Relaxed crystal structures

NaNd3Pt8 (R3m), relaxed in r2SCAN:
{"group": "R3m", "cell": {"a": 5.442, "c": 26.731}, "sites": [["Na", "3a", 0, 0, 0], ["Nd", "3a", 0, 0, 0.1212], ["Nd", "3a", 0, 0, 0.506], ["Nd", "3a", 0, 0, 0.6343], ["Pt", "3a", 0, 0, 0.3162], ["Pt", "3a", 0, 0, 0.8158], ["Pt", "9b", 0.1652, 0.8348, 0.3996], ["Pt", "9b", 0.1673, 0.8327, 0.8988]]}

NdMg2Pt (Cmcm), relaxed in r2SCAN:
{"group": "Cmcm", "cell": {"a": 4.254, "b": 10.357, "c": 8.246}, "sites": [["Nd", "4c", 0, 0.4398, 0.25], ["Pt", "4c", 0, 0.7285, 0.25], ["Mg", "8f", 0, 0.1546, 0.0546]]}

NdPtAl2 (Cmcm), relaxed in r2SCAN:
{"group": "Cmcm", "cell": {"a": 4.223, "b": 11.028, "c": 7.022}, "sites": [["Nd", "4c", 0, 0.4397, 0.25], ["Pt", "4c", 0, 0.7159, 0.25], ["Al", "8f", 0, 0.163, 0.0567]]}

NdMg3Pt2 (P6/mmm), relaxed in r2SCAN:
{"group": "P6/mmm", "cell": {"a": 5.71, "c": 4.285}, "sites": [["Nd", "1a", 0, 0, 0], ["Pt", "2c", "1/3", "2/3", 0], ["Mg", "3g", 0.5, 0, 0.5]]}

Nd2PtAl3 (R-3m), relaxed in r2SCAN:
{"group": "R-3m", "cell": {"a": 5.627, "c": 13.389}, "sites": [["Nd", "6c", 0, 0, 0.3753], ["Pt", "3a", 0, 0, 0], ["Al", "9d", 0.5, 0, 0.5]]}

Nd3Pt2Al7 (R-3m), relaxed in r2SCAN:
{"group": "R-3m", "cell": {"a": 5.589, "c": 26.305}, "sites": [["Nd", "3a", 0, 0, 0], ["Nd", "6c", 0, 0, 0.1453], ["Al", "3b", 0, 0, 0.5], ["Pt", "6c", 0, 0, 0.3368], ["Al", "18h", 0.5038, 0.4962, 0.0776]]}

NdPtAl3 (I4mm), relaxed in PBEsol:
{"group": "I4mm", "cell": {"a": 4.279, "c": 10.654}, "sites": [["Nd", "2a", 0, 0, 0], ["Pt", "2a", 0, 0, 0.6397], ["Al", "2a", 0, 0, 0.4128], ["Al", "4b", 0, 0.5, 0.2553]]}

Nd2PtSi3 (Fmmm), relaxed in PBEsol:
{"group": "Fmmm", "cell": {"a": 8.167, "b": 14.155, "c": 8.464}, "sites": [["Nd", "8i", 0, 0, 0.2459], ["Nd", "8f", 0.25, 0.25, 0.25], ["Pt", "8h", 0, 0.3328, 0], ["Si", "8h", 0, 0.1662, 0], ["Si", "16o", 0.2506, 0.0831, 0]]}

Nd2PtSi3 (P6222), relaxed in r2SCAN:
{"group": "P6_222", "cell": {"a": 8.2, "c": 12.96}, "sites": [["Nd", "3b", 0, 0, 0.5], ["Nd", "3d", 0.5, 0, 0.5], ["Nd", "6f", 0.5, 0, 0.1635], ["Pt", "6i", 0.1665, 0.333, 0], ["Si", "6i", 0.3332, 0.6664, 0], ["Si", "12k", 0.8332, 0.1668, -0.0011]]}
